Relaxed structures from a DFT study of the As vacancy at the Ga core of the 30° Shockley partial in GaAs (F-43m)

They can include metastable forms and reference structures, such as a clean host or a free molecule. Learned potentials proposed many of the starting structures, and made any amorphous part.

The defect in the perfect supercell (As287Ga288, charge +3), relaxed in r2SCAN:
575
Lattice="20.8284 -19.6372 0 20.8284 19.6372 0 0 0 16.0337" pbc="T T T"
As 20.837 -17.176 0.002
Ga 23.156 -16.361 0.001
As 16.203 -13.902 0.001
As 23.146 -13.908 0.001
Ga 18.521 -13.086 0.001
Ga 25.46 -13.096 0.001
As 11.572 -10.635 0
As 18.516 -10.635 0
As 25.453 -10.639 0.001
Ga 13.887 -9.817 0
Ga 20.829 -9.818 0
Ga 27.764 -9.832 0.007
As 13.887 -7.365 0
As 20.827 -7.364 0
As 27.759 -7.37 0.001
Ga 30.069 -6.581 0.047
Ga 9.261 -6.547 0
Ga 16.2 -6.547 0
Ga 23.137 -6.545 0.001
As 9.26 -4.094 0.001
As 16.199 -4.094 0
As 23.134 -4.091 0
As 37.052 -4.111 0.048
Ga 4.642 -3.272 0
Ga 11.574 -3.278 0
Ga 18.51 -3.274 0
Ga 25.437 -3.262 0.001
As 4.635 -0.819 0.001
As 11.573 -0.824 0
As 18.511 -0.82 0
As 25.44 -0.812 0.002
As 39.358 -0.807 0.006
Ga 0.028 0.012 0.001
Ga 6.951 -0.005 0
Ga 13.886 -0.009 0
Ga 20.82 0.001 0.001
Ga 27.738 0.024 0.015
Ga 34.742 0.03 0.048
As 13.886 2.447 0.001
As 6.946 2.45 0.001
As 20.824 2.455 0.001
As 27.76 2.469 0.002
As 34.717 2.471 0.002
Ga 9.26 3.259 0.001
Ga 16.198 3.261 0
Ga 23.133 3.277 0.001
Ga 30.07 3.289 0.002
Ga 37.039 3.288 0.007
As 9.255 5.718 0.002
As 16.202 5.719 0.002
As 23.14 5.73 0.001
As 30.083 5.736 0
Ga 11.57 6.517 0.001
Ga 18.516 6.533 0.002
Ga 25.452 6.551 0.001
Ga 32.398 6.552 0.001
As 11.567 8.984 0.006
As 18.521 8.992 0.004
As 25.457 9.003 0.001
Ga 13.891 9.755 0.012
Ga 20.837 9.813 0
Ga 27.772 9.821 0
As 13.914 12.259 0.049
As 20.84 12.27 0.004
As 27.774 12.273 0.001
Ga 23.158 13.092 0.002
As 23.152 15.546 0.002
Ga 18.578 16.381 0.012
Ga 32.146 -3.092 0.426
Ga 19.686 -16.353 2.007
As 19.676 -13.904 2.005
As 26.613 -13.915 2.005
Ga 15.046 -13.083 2.006
Ga 21.992 -13.089 2.005
As 15.045 -10.633 2.004
As 21.985 -10.636 2.005
As 28.92 -10.649 2.008
Ga 10.415 -9.816 2.004
Ga 17.359 -9.816 2.005
Ga 24.297 -9.822 2.006
As 10.416 -7.365 2.004
As 17.358 -7.364 2.004
As 24.293 -7.366 2.004
As 31.224 -7.39 2.03
Ga 26.601 -6.551 2.012
Ga 33.516 -6.58 2.035
Ga 12.73 -6.547 2.004
Ga 19.669 -6.545 2.004
As 5.79 -4.092 2.005
As 12.73 -4.094 2.005
As 19.668 -4.092 2.004
As 26.589 -4.095 2.006
As 33.587 -4.111 2.044
Ga 8.106 -3.276 2.005
Ga 15.043 -3.277 2.004
Ga 21.976 -3.269 2.005
Ga 28.879 -3.254 2.043
Ga 35.891 -3.221 2.035
As 1.167 -0.815 2.007
As 8.104 -0.822 2.005
As 15.042 -0.823 2.005
As 21.977 -0.816 2.005
As 28.913 -0.806 2.008
As 35.891 -0.79 2.03
Ga 3.486 0.002 2.005
Ga 10.418 -0.008 2.005
Ga 17.354 -0.005 2.005
Ga 24.282 0.009 2.008
Ga 31.21 0.042 2.043
Ga 38.218 0.024 2.015
As 10.415 2.447 2.005
As 3.477 2.455 2.005
As 17.355 2.451 2.005
As 24.292 2.46 2.005
As 31.239 2.481 2.006
As 38.195 2.469 2.008
Ga 5.792 3.267 2.005
Ga 12.729 3.258 2.005
Ga 19.667 3.269 2.005
Ga 26.6 3.286 2.008
Ga 33.559 3.29 2.012
As 12.728 5.717 2.007
As 19.671 5.725 2.007
As 26.61 5.735 2.005
As 33.558 5.736 2.004
Ga 8.097 6.529 2.006
Ga 15.042 6.522 2.006
Ga 21.984 6.545 2.005
Ga 28.923 6.553 2.005
As 15.052 8.986 2.019
As 21.987 9 2.006
As 28.928 9.003 2.004
Ga 10.404 9.782 2.014
Ga 17.366 9.807 2.005
Ga 24.302 9.82 2.005
As 17.364 12.269 2.012
As 24.304 12.273 2.006
Ga 19.687 13.087 2.005
Ga 26.621 13.091 2.005
As 19.688 15.543 2.019
Ga 22.009 16.372 2.006
As 20.836 -17.178 4.01
Ga 23.152 -16.362 4.009
As 16.203 -13.902 4.009
As 23.145 -13.909 4.009
Ga 18.52 -13.085 4.01
Ga 25.459 -13.096 4.01
As 11.573 -10.633 4.008
As 18.516 -10.634 4.009
As 25.453 -10.64 4.009
Ga 13.887 -9.816 4.009
Ga 20.829 -9.818 4.009
Ga 27.763 -9.829 4.012
As 13.887 -7.364 4.008
As 20.826 -7.364 4.008
As 27.758 -7.37 4.013
Ga 9.261 -6.547 4.009
Ga 16.201 -6.546 4.008
Ga 23.135 -6.545 4.009
Ga 30.06 -6.55 4.028
As 9.26 -4.094 4.009
As 16.2 -4.093 4.009
As 23.134 -4.091 4.008
As 30.074 -4.092 4.015
As 37.036 -4.09 4.014
Ga 4.639 -3.272 4.009
Ga 11.574 -3.278 4.009
Ga 18.511 -3.274 4.008
Ga 25.437 -3.264 4.016
As 4.635 -0.819 4.009
As 11.573 -0.823 4.009
As 18.511 -0.82 4.009
As 25.445 -0.813 4.009
As 32.398 -0.805 4.015
As 39.355 -0.811 4.014
Ga 0.018 0.009 4.011
Ga 6.95 -0.004 4.009
Ga 13.886 -0.008 4.009
Ga 20.82 0.001 4.009
Ga 27.748 0.017 4.017
Ga 34.71 0.028 4.028
As 13.886 2.448 4.009
As 6.945 2.45 4.009
As 20.824 2.455 4.009
As 27.763 2.465 4.009
As 34.717 2.471 4.013
Ga 9.259 3.262 4.009
Ga 16.198 3.264 4.009
Ga 23.134 3.277 4.009
Ga 30.071 3.29 4.016
Ga 37.036 3.287 4.013
As 9.256 5.719 4.01
As 16.201 5.722 4.011
As 23.14 5.73 4.009
As 30.084 5.737 4.008
Ga 11.569 6.526 4.011
Ga 18.513 6.54 4.009
Ga 25.452 6.551 4.01
Ga 32.398 6.555 4.009
As 11.57 8.987 4.014
As 18.516 8.999 4.011
As 25.457 9.003 4.009
Ga 13.879 9.803 4.014
Ga 20.832 9.816 4.009
Ga 27.772 9.821 4.009
As 13.889 12.267 4.014
As 20.832 12.272 4.011
As 27.774 12.273 4.009
Ga 16.202 13.091 4.011
Ga 23.15 13.092 4.009
As 23.149 15.546 4.011
Ga 18.528 16.377 4.014
Ga 32.372 -3.252 4.05
Ga 19.683 -16.355 6.013
As 19.675 -13.905 6.013
As 26.614 -13.914 6.013
Ga 15.046 -13.083 6.013
Ga 21.99 -13.09 6.013
As 15.045 -10.633 6.013
As 21.985 -10.637 6.013
As 28.923 -10.646 6.013
Ga 10.415 -9.816 6.013
Ga 17.359 -9.816 6.013
Ga 24.296 -9.822 6.013
As 10.417 -7.364 6.013
As 17.358 -7.364 6.013
As 24.291 -7.366 6.013
As 31.236 -7.374 6.013
Ga 33.543 -6.557 6.013
Ga 12.731 -6.547 6.013
Ga 19.669 -6.545 6.013
Ga 26.596 -6.546 6.013
As 5.79 -4.093 6.013
As 12.73 -4.094 6.013
As 19.668 -4.092 6.013
As 26.602 -4.091 6.013
As 33.569 -4.098 6.012
Ga 8.106 -3.276 6.013
Ga 15.043 -3.277 6.013
Ga 21.976 -3.27 6.013
Ga 28.902 -3.258 6.013
Ga 35.878 -3.255 6.013
As 1.167 -0.815 6.013
As 8.103 -0.822 6.013
As 15.042 -0.823 6.013
As 21.978 -0.817 6.013
As 28.918 -0.809 6.013
As 35.879 -0.807 6.013
Ga 3.484 0.001 6.013
Ga 10.418 -0.008 6.013
Ga 17.353 -0.004 6.013
Ga 24.285 0.008 6.013
Ga 31.222 0.022 6.013
Ga 38.198 0.018 6.013
As 10.415 2.448 6.013
As 3.476 2.454 6.013
As 17.355 2.451 6.013
As 24.293 2.46 6.013
As 31.24 2.468 6.013
As 38.193 2.465 6.013
Ga 5.791 3.268 6.013
Ga 12.729 3.259 6.013
Ga 19.666 3.271 6.013
Ga 26.601 3.284 6.013
Ga 33.553 3.293 6.013
As 12.729 5.717 6.013
As 19.67 5.727 6.013
As 26.61 5.734 6.013
As 33.558 5.739 6.013
Ga 8.098 6.533 6.013
Ga 15.04 6.534 6.013
Ga 21.983 6.546 6.013
Ga 28.923 6.554 6.013
As 15.044 8.995 6.013
As 21.986 9.001 6.013
As 28.929 9.004 6.013
Ga 10.403 9.802 6.013
Ga 17.357 9.814 6.013
Ga 24.301 9.82 6.013
As 17.358 12.274 6.013
As 24.302 12.274 6.013
Ga 19.677 13.093 6.013
Ga 26.619 13.091 6.013
As 19.677 15.547 6.013
Ga 21.997 16.37 6.013
As 20.836 -17.178 8.016
Ga 23.152 -16.362 8.016
As 16.203 -13.902 8.017
As 23.145 -13.909 8.017
Ga 18.52 -13.085 8.016
Ga 25.458 -13.096 8.016
As 11.573 -10.633 8.018
As 18.516 -10.634 8.017
As 25.453 -10.64 8.016
Ga 13.887 -9.816 8.017
Ga 20.829 -9.818 8.017
Ga 27.763 -9.829 8.013
As 13.887 -7.364 8.017
As 20.826 -7.364 8.018
As 27.758 -7.37 8.013
Ga 9.261 -6.547 8.017
Ga 16.201 -6.546 8.017
Ga 23.135 -6.545 8.016
Ga 30.06 -6.55 7.997
As 9.26 -4.094 8.017
As 16.2 -4.093 8.017
As 23.134 -4.091 8.017
As 30.073 -4.093 8.01
As 37.036 -4.09 8.011
Ga 4.639 -3.272 8.017
Ga 11.574 -3.278 8.017
Ga 18.511 -3.274 8.017
Ga 25.437 -3.263 8.009
Ga 32.372 -3.252 7.974
As 4.635 -0.819 8.017
As 11.573 -0.824 8.017
As 18.511 -0.82 8.017
As 25.445 -0.813 8.016
As 32.399 -0.805 8.01
As 39.355 -0.811 8.012
Ga 0.018 0.009 8.015
Ga 6.95 -0.004 8.017
Ga 13.886 -0.008 8.017
Ga 20.82 0.001 8.016
Ga 27.748 0.017 8.008
Ga 34.711 0.028 7.998
As 13.886 2.448 8.017
As 6.945 2.45 8.017
As 20.824 2.455 8.016
As 27.763 2.465 8.016
As 34.717 2.471 8.013
Ga 9.259 3.262 8.017
Ga 16.198 3.263 8.017
Ga 23.134 3.277 8.016
Ga 30.071 3.289 8.009
Ga 37.036 3.287 8.013
As 9.256 5.719 8.016
As 16.201 5.722 8.014
As 23.14 5.73 8.016
As 30.084 5.737 8.017
Ga 11.569 6.526 8.015
Ga 18.513 6.54 8.017
Ga 25.452 6.551 8.016
Ga 32.398 6.555 8.017
As 11.57 8.987 8.011
As 18.516 8.999 8.014
As 25.457 9.003 8.016
Ga 13.879 9.803 8.012
Ga 20.832 9.816 8.016
Ga 27.772 9.821 8.017
As 13.889 12.267 8.011
As 20.831 12.273 8.014
As 27.774 12.273 8.017
Ga 16.203 13.091 8.015
Ga 23.15 13.092 8.017
As 23.149 15.546 8.015
Ga 18.528 16.377 8.012
Ga 19.686 -16.353 10.019
As 19.676 -13.904 10.021
As 26.613 -13.915 10.02
Ga 15.046 -13.083 10.02
Ga 21.992 -13.089 10.021
As 15.045 -10.633 10.021
As 21.985 -10.636 10.021
As 28.92 -10.649 10.018
Ga 10.415 -9.816 10.021
Ga 17.359 -9.816 10.021
Ga 24.297 -9.822 10.019
As 10.416 -7.365 10.021
As 17.358 -7.364 10.022
As 24.293 -7.366 10.021
As 31.224 -7.39 9.995
Ga 26.601 -6.551 10.014
Ga 33.516 -6.58 9.99
Ga 12.731 -6.547 10.021
Ga 19.669 -6.545 10.021
As 5.79 -4.092 10.021
As 12.73 -4.094 10.021
As 19.668 -4.092 10.022
As 26.588 -4.095 10.019
As 33.587 -4.111 9.981
Ga 8.106 -3.276 10.021
Ga 15.043 -3.277 10.021
Ga 21.976 -3.269 10.021
Ga 28.879 -3.254 9.982
Ga 35.891 -3.221 9.99
As 1.167 -0.815 10.019
As 8.104 -0.822 10.021
As 15.042 -0.823 10.021
As 21.977 -0.817 10.021
As 28.913 -0.806 10.018
As 35.891 -0.79 9.996
Ga 3.486 0.002 10.021
Ga 10.418 -0.008 10.021
Ga 17.354 -0.005 10.021
Ga 24.282 0.009 10.017
Ga 31.21 0.042 9.982
Ga 38.217 0.024 10.011
As 10.415 2.447 10.021
As 3.476 2.455 10.021
As 17.355 2.451 10.02
As 24.292 2.46 10.02
As 31.239 2.481 10.019
As 38.195 2.469 10.018
Ga 5.792 3.267 10.021
Ga 12.729 3.258 10.021
Ga 19.667 3.269 10.02
Ga 26.6 3.286 10.017
Ga 33.559 3.29 10.014
As 12.728 5.717 10.019
As 19.671 5.725 10.019
As 26.61 5.735 10.021
As 33.558 5.736 10.021
Ga 8.097 6.529 10.019
Ga 15.042 6.522 10.02
Ga 21.984 6.545 10.02
Ga 28.923 6.553 10.021
As 15.051 8.986 10.007
As 21.987 9 10.02
As 28.929 9.003 10.021
Ga 10.404 9.782 10.011
Ga 17.366 9.806 10.021
Ga 24.302 9.819 10.021
As 17.364 12.269 10.014
As 24.304 12.273 10.019
Ga 19.687 13.087 10.021
Ga 26.621 13.091 10.02
As 19.688 15.543 10.007
Ga 22.009 16.372 10.02
Ga 32.146 -3.091 11.598
As 20.837 -17.176 12.024
Ga 23.156 -16.361 12.025
As 16.203 -13.902 12.025
As 23.146 -13.908 12.025
Ga 18.521 -13.086 12.024
Ga 25.46 -13.096 12.024
As 11.572 -10.635 12.026
As 18.516 -10.635 12.026
As 25.453 -10.639 12.025
Ga 13.887 -9.817 12.025
Ga 20.829 -9.818 12.025
Ga 27.764 -9.832 12.018
As 13.887 -7.365 12.026
As 20.827 -7.364 12.026
As 27.759 -7.37 12.024
Ga 30.069 -6.581 11.978
Ga 9.261 -6.547 12.025
Ga 16.2 -6.547 12.026
Ga 23.137 -6.545 12.025
As 9.26 -4.094 12.025
As 16.199 -4.094 12.026
As 23.134 -4.091 12.026
As 30.028 -4.112 12.032
As 37.052 -4.112 11.976
Ga 4.642 -3.272 12.025
Ga 11.574 -3.278 12.025
Ga 18.51 -3.274 12.025
Ga 25.437 -3.262 12.024
As 4.635 -0.819 12.025
As 11.573 -0.824 12.025
As 18.511 -0.82 12.025
As 25.44 -0.812 12.024
As 32.402 -0.754 12.032
As 39.358 -0.807 12.02
Ga 0.028 0.012 12.024
Ga 6.951 -0.005 12.025
Ga 13.886 -0.009 12.025
Ga 20.82 0.001 12.025
Ga 27.738 0.024 12.011
Ga 34.743 0.03 11.978
As 6.946 2.45 12.025
As 13.886 2.447 12.025
As 20.824 2.455 12.025
As 27.76 2.469 12.024
As 34.717 2.471 12.024
Ga 9.26 3.259 12.025
Ga 16.198 3.261 12.025
Ga 23.133 3.277 12.024
Ga 30.07 3.288 12.024
Ga 37.04 3.288 12.019
As 9.255 5.717 12.024
As 16.202 5.719 12.024
As 23.14 5.73 12.025
As 30.083 5.736 12.026
Ga 11.57 6.517 12.024
Ga 18.516 6.533 12.024
Ga 25.452 6.551 12.025
Ga 32.398 6.552 12.025
As 11.567 8.983 12.02
As 18.521 8.992 12.021
As 25.457 9.003 12.025
Ga 13.891 9.754 12.014
Ga 20.837 9.813 12.025
Ga 27.772 9.821 12.025
As 13.913 12.259 11.977
As 20.84 12.27 12.021
As 27.774 12.273 12.025
Ga 16.249 13.057 12.04
Ga 23.158 13.092 12.024
As 23.152 15.546 12.024
Ga 18.577 16.381 12.014
Ga 19.693 -16.352 14.03
As 19.676 -13.903 14.03
As 26.613 -13.914 14.03
Ga 15.046 -13.085 14.03
Ga 21.993 -13.089 14.03
As 28.91 -10.651 14.03
As 15.044 -10.635 14.03
As 21.987 -10.635 14.03
Ga 10.415 -9.816 14.03
Ga 17.359 -9.817 14.03
Ga 24.299 -9.821 14.03
As 10.416 -7.365 14.03
As 17.357 -7.365 14.03
As 24.297 -7.364 14.03
As 31.184 -7.379 14.029
Ga 33.554 -7.068 14.03
Ga 12.73 -6.548 14.03
Ga 19.669 -6.546 14.03
Ga 26.604 -6.547 14.03
As 5.791 -4.093 14.03
As 12.73 -4.095 14.03
As 19.668 -4.092 14.03
As 26.599 -4.091 14.03
Ga 8.107 -3.276 14.03
Ga 15.043 -3.277 14.03
Ga 21.976 -3.269 14.03
Ga 28.88 -3.222 14.029
Ga 36.365 -3.093 14.028
As 1.169 -0.814 14.03
As 8.104 -0.822 14.03
As 15.042 -0.823 14.03
As 21.977 -0.816 14.03
As 28.89 -0.79 14.03
As 35.867 -0.755 14.03
Ga 3.488 0.003 14.03
Ga 10.418 -0.009 14.03
Ga 17.354 -0.005 14.03
Ga 24.283 0.01 14.03
Ga 31.179 0.03 14.029
Ga 38.242 0.039 14.03
As 10.415 2.447 14.03
As 3.477 2.455 14.03
As 17.356 2.45 14.03
As 24.291 2.461 14.03
As 31.239 2.471 14.03
As 38.194 2.48 14.03
Ga 5.793 3.267 14.03
Ga 12.729 3.256 14.03
Ga 19.667 3.269 14.03
Ga 26.599 3.284 14.03
Ga 33.556 3.285 14.03
As 12.729 5.715 14.03
As 19.671 5.725 14.03
As 26.61 5.734 14.03
As 33.558 5.732 14.03
Ga 8.099 6.523 14.03
Ga 15.043 6.518 14.03
Ga 21.984 6.544 14.03
Ga 28.922 6.553 14.03
As 15.05 8.985 14.03
As 21.989 8.999 14.03
As 28.928 9.004 14.03
Ga 10.398 9.754 14.03
Ga 17.372 9.786 14.03
Ga 24.304 9.819 14.03
As 17.392 12.25 14.03
As 24.305 12.273 14.03
Ga 19.709 13.089 14.03
Ga 26.621 13.091 14.03
As 19.689 15.545 14.03
Ga 22.013 16.372 14.03
As 30.028 -4.112 16.026
As 32.401 -0.755 16.026
Ga 16.249 13.059 16.018
